Relaxed surfaces of As9Bi7O24 (P1)

Miller indices refer to the conventional cell with roughly a = 4.5 Å, b = 25.4 Å, c = 6.8 Å, alpha = 90.0°, beta = 126.1°, gamma = 90.0°. A slab's termination, or an adsorbate's site, needn't be the most stable one. Unless it was free, the lattice is the bulk crystal's, which may come from another functional.

A (010) slab (As9Bi7O24), relaxed in r2SCAN with the first 22 atoms held:
40
Lattice="4.544 0 0 0.5662 5.4665 0 0 0 37.5824" pbc="T T F"
As 0.238 1.299 11.467
O 3.063 1.736 11.569
O 1.894 3.829 13.51
As 4.715 4.247 13.558
Bi 2.321 1.849 14.345
O 4.316 2.714 14.384
O 4.677 5.349 14.961
O 2.134 2.586 16.376
Bi 4.86 4.556 16.957
O 2.317 5.414 16.958
As 2.145 1.485 17.771
O 3.867 1.051 17.861
O 1.059 4.429 19.794
As 2.781 4.006 19.868
Bi 4.611 0.938 20.634
O 2.613 0.078 20.676
O 2.8 2.915 21.281
O 0.269 0.195 22.656
O 0.62 2.84 23.316
Bi 2.629 3.672 23.281
As 0.224 1.269 24.073
O 3.043 1.693 24.125
As 2.705 3.92 7.218
O 0.988 4.306 7.357
O 2.572 0.052 7.922
Bi 4.588 0.844 8.044
O 2.879 2.874 8.665
O 0.207 0.202 10.056
Bi 2.654 3.672 10.644
O 0.64 2.829 10.655
O 1.924 3.753 26.168
As 4.755 4.176 26.315
O 4.353 2.576 26.947
Bi 2.322 1.769 26.982
O 4.782 5.223 27.798
O 2.1 2.492 28.947
As 5.041 4.826 29.57
O 2.202 5.365 29.65
O 3.915 0.953 30.193
As 2.2 1.476 30.363

A (010) slab (As9Bi7O24), relaxed in r2SCAN with the first 22 atoms held:
40
Lattice="4.544 0 0 0.5662 5.4665 0 0 0 37.8522" pbc="T T F"
As 2.915 3.947 13.727
O 1.195 4.347 13.801
O 2.769 0.05 14.497
Bi 0.229 0.875 14.533
O 3.033 2.876 15.162
O 0.408 0.22 16.559
Bi 2.832 3.695 17.132
O 0.82 2.853 17.16
As 0.421 1.317 17.964
O 3.246 1.754 18.067
O 2.077 3.848 20.008
As 4.898 4.265 20.056
Bi 2.505 1.868 20.842
O 4.499 2.732 20.882
O 4.86 5.367 21.459
O 2.317 2.604 22.873
Bi 0.499 4.575 23.454
O 2.5 5.432 23.455
As 2.328 1.503 24.268
O 4.05 1.069 24.358
O 1.242 4.447 26.292
As 2.964 4.024 26.365
As 4.851 4.258 7.284
O 2.022 3.878 7.36
O 4.424 2.607 7.807
Bi 2.389 1.852 7.972
O 4.683 5.246 8.811
O 2.209 2.425 9.961
As 5.02 4.737 10.54
O 2.173 5.312 10.567
O 3.886 0.809 11.317
As 2.176 1.368 11.355
O 2.8 0.087 27.176
Bi 0.27 0.928 27.196
O 2.956 2.923 27.774
O 0.494 0.134 29.176
Bi 2.782 3.572 29.785
O 0.765 2.78 29.906
O 3.158 1.572 30.486
As 0.33 1.185 30.62
